Relaxed structures: AgCdInSe3

In AgCdInSe3, one Cd atom in 6 was replaced by Na, Al or Au. All runs used one cell of 36 atoms, in which the atoms and the lattice relaxed.

Na substituting for Cd in AgCdInSe3 (Cm), 1 in 6, relaxed in r2SCAN:
36
Lattice="7.1806 -6.356 -0.0433 7.1806 6.356 -0.0433 -5.3342 0 11.2516" pbc="T T T"
Ag 7.246 -2.157 0.037
Ag 0.065 0.038 0.08
Se 4.58 -2.154 0.53
Se 11.761 0.035 0.486
Se 4.537 2.119 0.525
In 11.055 -2.087 1.913
In 10.973 2.119 1.948
In 3.874 -0.032 1.956
Se 8.535 -2.109 2.311
Se 8.399 2.119 2.259
Se 1.354 -0.01 2.354
Cd 0.633 -2.099 3.745
Cd 7.813 -0.019 3.702
Na 7.677 -4.237 3.849
Se 4.955 -4.237 4.242
Se 5.202 0 4.179
Se 5.202 4.237 4.179
Ag 4.494 -2.075 5.595
Ag 4.536 2.119 5.569
Ag 4.494 6.313 5.595
Se 9.029 -0.018 6.134
Se 1.849 -2.1 6.178
Se 1.946 2.119 6.273
In 1.2 -4.237 7.596
In 1.224 0.025 7.645
In 1.224 4.213 7.645
Se 5.816 -2.113 7.937
Se 5.809 2.119 7.938
Se -1.364 -0.005 7.98
Cd 5.1 -4.237 9.359
Cd -2.071 -2.119 9.427
Cd 5.11 0 9.384
Se 2.506 -4.237 9.811
Se 2.516 -0.042 9.866
Se 2.516 4.279 9.866
Ag 1.821 2.119 11.153

Na substituting for Cd in AgCdInSe3 (Cm), 1 in 6, relaxed in PBEsol:
36
Lattice="7.1181 -6.3148 -0.0329 7.1181 6.3148 -0.0329 -5.2722 0 11.1164" pbc="T T T"
Ag 7.182 -2.138 0.037
Ag 0.063 0.033 0.07
Se 4.573 -2.143 0.512
Se 11.691 0.038 0.479
Se 4.527 2.105 0.507
In 10.967 -2.071 1.904
In 3.848 -0.034 1.937
In 10.872 2.105 1.937
Se 8.3 2.105 2.232
Se 8.444 -2.093 2.277
Se 1.326 -0.012 2.31
Cd 0.631 -2.086 3.708
Cd 7.749 -0.019 3.675
Na 7.591 -4.21 3.825
Se 4.886 -4.21 4.235
Se 5.16 0.001 4.168
Se 5.16 4.209 4.168
Ag 4.465 -2.056 5.545
Ag 4.518 2.105 5.514
Ag 4.465 6.266 5.545
Se 1.872 -2.084 6.094
Se 8.99 -0.021 6.061
Se 1.975 2.105 6.191
In 1.202 -4.21 7.511
In 1.224 0.027 7.559
In 1.224 4.183 7.559
Se 5.753 -2.1 7.839
Se 5.748 2.105 7.841
Se -1.365 -0.004 7.872
Cd 5.066 -4.21 9.262
Cd -2.04 -2.105 9.319
Cd 5.078 0 9.286
Se 2.494 -4.21 9.736
Se 2.504 -0.038 9.787
Se 2.504 4.248 9.787
Ag 1.824 2.105 11.029

Na substituting for Cd in AgCdInSe3 (Cm), 1 in 6, relaxed in HSE06:
36
Lattice="7.2016 -6.366 -0.0428 7.2016 6.366 -0.0428 -5.3489 0 11.2811" pbc="T T T"
Ag 7.258 -2.154 0.03
Ag 0.056 0.032 0.072
Se 4.578 -2.158 0.538
Se 11.78 0.036 0.495
Se 4.539 2.122 0.539
In 11.083 -2.088 1.919
In 3.881 -0.034 1.962
In 11.004 2.122 1.953
Se 8.565 -2.1 2.31
Se 8.436 2.122 2.283
Se 1.364 -0.022 2.353
Cd 7.831 -0.023 3.713
Na 7.714 -4.244 3.846
Cd 0.63 -2.099 3.755
Se 4.98 -4.244 4.237
Se 5.215 -0.006 4.178
Se 5.215 4.25 4.178
Ag 4.503 -2.089 5.619
Ag 4.55 2.122 5.589
Ag 4.503 6.333 5.619
Se 1.84 -2.103 6.201
Se 9.042 -0.019 6.158
Se 1.942 2.122 6.296
In 1.209 -4.244 7.62
In 1.231 0.026 7.666
In 1.231 4.218 7.666
Se 5.848 -2.118 7.967
Se -1.354 -0.004 8.01
Se 5.843 2.122 7.965
Cd 5.122 -4.244 9.386
Cd -2.074 -2.123 9.448
Cd 5.128 0.001 9.405
Se 2.523 -4.244 9.824
Se 2.53 -0.034 9.877
Se 2.53 4.278 9.877
Ag 1.828 2.122 11.203

Al substituting for Cd in AgCdInSe3 (Cm), 1 in 6, relaxed in r2SCAN:
36
Lattice="7.0993 -6.5043 -0.011 7.0993 6.5043 -0.011 -5.2246 0 11.0151" pbc="T T T"
Ag 7.066 -2.154 0.018
Ag 14.165 -0.014 0.007
Ag 7.164 2.168 0.045
Se 4.516 2.168 0.538
Se 4.441 -2.111 0.564
Se 11.54 -0.057 0.553
In 3.933 -4.336 1.898
In 3.849 0.059 1.964
In 3.849 4.277 1.964
Se 8.326 -2.343 2.447
Se 8.457 2.168 2.378
Se 1.227 0.175 2.458
Cd 7.668 -0.008 3.706
Al 0.628 2.168 3.721
Cd 7.668 4.344 3.706
Se 5.367 -4.336 4.105
Se 5.103 -0.014 4.195
Se 5.103 4.35 4.195
Ag 4.545 -6.444 5.5
Ag 4.545 -2.228 5.5
Ag 4.445 2.168 5.497
Se 1.767 2.168 5.902
Se 1.918 -2.203 6.037
Se 9.017 0.035 6.026
In 8.344 -2.124 7.409
In 1.245 -0.044 7.42
In 1.236 -4.336 7.467
Se 5.784 -2.174 7.839
Se -1.315 0.006 7.85
Se 5.759 2.168 7.821
Cd 5.063 -4.336 9.198
Cd 5.07 -0.002 9.18
Cd 5.07 4.338 9.18
Se 2.489 -4.336 9.709
Se 2.496 0.006 9.667
Se 2.496 4.33 9.667

Al substituting for Cd in AgCdInSe3 (Cm), 1 in 6, relaxed in PBEsol:
36
Lattice="7.0175 -6.4786 0.0051 7.0175 6.4786 0.0051 -5.1396 0 10.865" pbc="T T T"
Ag 6.995 -2.161 0.034
Ag 14.013 0.002 0.039
Ag 7.076 2.16 0.03
Se 4.486 2.16 0.525
Se 4.42 -2.111 0.554
Se 11.437 -0.048 0.559
In 3.877 -4.319 1.885
In 3.813 0.055 1.947
In 3.813 4.264 1.947
Se 8.321 2.16 2.341
Se 8.21 -2.316 2.41
Se 1.193 0.156 2.404
Cd 7.6 -0.007 3.681
Al 0.623 2.16 3.676
Cd 7.6 4.326 3.681
Se 5.276 -4.319 4.109
Se 5.053 -0.009 4.188
Se 5.053 4.328 4.188
Ag 4.521 -2.208 5.422
Ag -2.496 0.049 5.417
Ag 4.387 2.16 5.407
Se 1.782 2.16 5.846
Se 1.943 -2.195 5.954
Se 8.96 0.035 5.959
In 1.255 -0.051 7.347
In 1.235 -4.319 7.372
In 8.273 -2.109 7.352
Se 5.705 -2.16 7.739
Se -1.313 0 7.734
Se 5.669 2.16 7.703
Cd 5.033 -4.319 9.088
Cd 5.039 0.006 9.077
Cd 5.039 4.313 9.077
Se 2.479 -4.319 9.621
Se 2.489 -0.007 9.607
Se 2.489 4.326 9.607

Al substituting for Cd in AgCdInSe3 (Cm), 1 in 6, relaxed in HSE06:
36
Lattice="7.1319 -6.4934 -0.0127 7.1319 6.4934 -0.0127 -5.251 0 11.0689" pbc="T T T"
Ag 7.091 -2.154 0.009
Ag 14.223 -0.011 -0.004
Ag 7.192 2.164 0.049
Se 4.521 2.164 0.549
Se 4.451 -2.112 0.573
Se 11.582 -0.052 0.56
In 3.942 -4.329 1.921
In 3.859 0.057 1.978
In 3.859 4.272 1.978
Se 8.504 2.164 2.396
Se 8.375 -2.338 2.462
Se 1.243 0.173 2.474
Cd 7.698 -0.007 3.728
Al 0.631 2.164 3.739
Cd 7.698 4.336 3.728
Se 5.395 -4.329 4.11
Se 5.126 -0.014 4.195
Se 5.126 4.343 4.195
Ag 4.564 -2.219 5.53
Ag -2.568 0.054 5.543
Ag 4.472 2.164 5.524
Se 1.765 2.164 5.933
Se 1.913 -2.194 6.07
Se 9.045 0.029 6.058
In 1.239 -4.329 7.506
In 8.376 -2.122 7.45
In 1.244 -0.043 7.463
Se 5.821 -2.17 7.873
Se -1.311 0.005 7.886
Se 5.798 2.164 7.858
Cd 5.093 -4.329 9.242
Cd 5.095 -0.001 9.224
Cd 5.095 4.33 9.224
Se 2.511 -4.329 9.731
Se 2.514 0.009 9.69
Se 2.514 4.32 9.69

Au substituting for Cd in AgCdInSe3 (Cm), 1 in 6, relaxed in r2SCAN:
36
Lattice="7.1543 -6.338 -0.0381 7.1543 6.338 -0.0381 -5.3069 0 11.2147" pbc="T T T"
Ag 7.225 -2.099 0.014
Ag 7.167 2.113 -0.004
Ag 0.071 -0.013 0.053
Se 11.724 0.012 0.531
Se 4.537 2.113 0.539
Se 4.569 -2.125 0.569
In 3.851 -4.225 2.013
In 3.879 0.003 1.998
In 3.879 4.222 1.998
Se 8.472 -2.142 2.326
Se 8.43 2.113 2.333
Se 1.317 0.029 2.364
Au 7.356 -4.225 3.283
Cd 0.602 -2.077 3.793
Cd 7.756 -0.036 3.754
Se 5.173 0.026 4.221
Se 5.173 4.199 4.221
Se 5.108 -4.225 4.256
Ag 4.526 -2.066 5.641
Ag 4.345 2.113 5.635
Ag -2.629 -0.047 5.679
Se 1.746 2.113 6.027
Se 9.04 -0.012 6.126
Se 1.886 -2.1 6.165
In 1.209 -4.225 7.589
In 1.267 0.078 7.575
In 1.267 4.148 7.575
Se 5.794 2.113 7.909
Se 5.842 -2.103 7.955
Se -1.312 -0.01 7.993
Cd 5.082 -4.225 9.338
Cd -2.031 -2.124 9.416
Cd 5.123 0.011 9.377
Se 2.497 -4.225 9.807
Se 2.53 0.003 9.816
Se 2.53 4.222 9.816

Au substituting for Cd in AgCdInSe3 (Cm), 1 in 6, relaxed in PBEsol:
36
Lattice="7.0728 -6.3089 -0.0334 7.0728 6.3089 -0.0334 -5.2397 0 11.0724" pbc="T T T"
Ag 7.142 -2.085 -0.008
Ag 0.069 -0.018 0.025
Ag 7.074 2.103 -0.004
Se 11.629 0.012 0.52
Se 4.508 2.103 0.53
Se 4.557 -2.115 0.553
In 3.84 -4.206 2.006
In 3.823 -0.005 1.975
In 3.823 4.211 1.975
Se 8.333 -2.142 2.29
Se 1.261 0.039 2.323
Se 8.329 2.103 2.284
Au 7.387 -4.206 3.412
Cd 0.589 -2.075 3.724
Cd 7.662 -0.028 3.691
Se 5.105 0.025 4.207
Se 5.105 4.181 4.207
Se 5.078 -4.206 4.259
Ag 4.456 -2.063 5.562
Ag 4.306 2.103 5.556
Ag 4.456 6.268 5.562
Se 1.742 2.103 5.903
Se 8.955 -0.012 6.03
Se 1.882 -2.091 6.064
In 1.196 -4.206 7.488
In 1.251 0.072 7.472
In 1.251 4.134 7.472
Se 5.748 -2.092 7.84
Se 5.698 2.103 7.795
Se -1.325 -0.011 7.874
Cd 5.038 -4.206 9.228
Cd -1.995 -2.116 9.302
Cd 5.078 0.013 9.269
Se 2.471 -4.206 9.716
Se 2.503 0.014 9.723
Se 2.503 4.192 9.723

Au substituting for Cd in AgCdInSe3 (Cm), 1 in 6, relaxed in HSE06:
36
Lattice="7.1713 -6.3516 -0.0395 7.1713 6.3516 -0.0395 -5.3215 0 11.2455" pbc="T T T"
Ag 7.227 -2.107 0.011
Ag 7.191 2.117 -0.001
Ag 0.055 -0.01 0.051
Se 11.724 0.01 0.532
Se 4.538 2.117 0.547
Se 4.552 -2.127 0.572
In 3.854 -4.234 2.013
In 3.883 0.005 1.999
In 3.883 4.229 1.999
Se 8.497 -2.15 2.33
Se 1.326 0.033 2.37
Se 8.458 2.117 2.352
Au 7.426 -4.234 3.336
Cd 0.6 -2.076 3.801
Cd 7.772 -0.041 3.761
Se 5.141 -4.234 4.234
Se 5.182 0.01 4.213
Se 5.182 4.224 4.213
Ag 4.392 2.117 5.645
Ag 4.527 -2.086 5.654
Ag -2.644 -0.032 5.694
Se 9.043 -0.013 6.147
Se 1.773 2.117 6.078
Se 1.871 -2.104 6.186
In 1.215 -4.234 7.611
In 1.264 0.075 7.601
In 1.264 4.16 7.601
Se 5.821 2.117 7.943
Se 5.859 -2.111 7.976
Se -1.312 -0.006 8.015
Cd 5.095 -4.234 9.361
Cd -2.046 -2.124 9.43
Cd 5.125 0.007 9.39
Se 2.508 -4.234 9.818
Se 2.533 0 9.831
Se 2.533 4.234 9.831
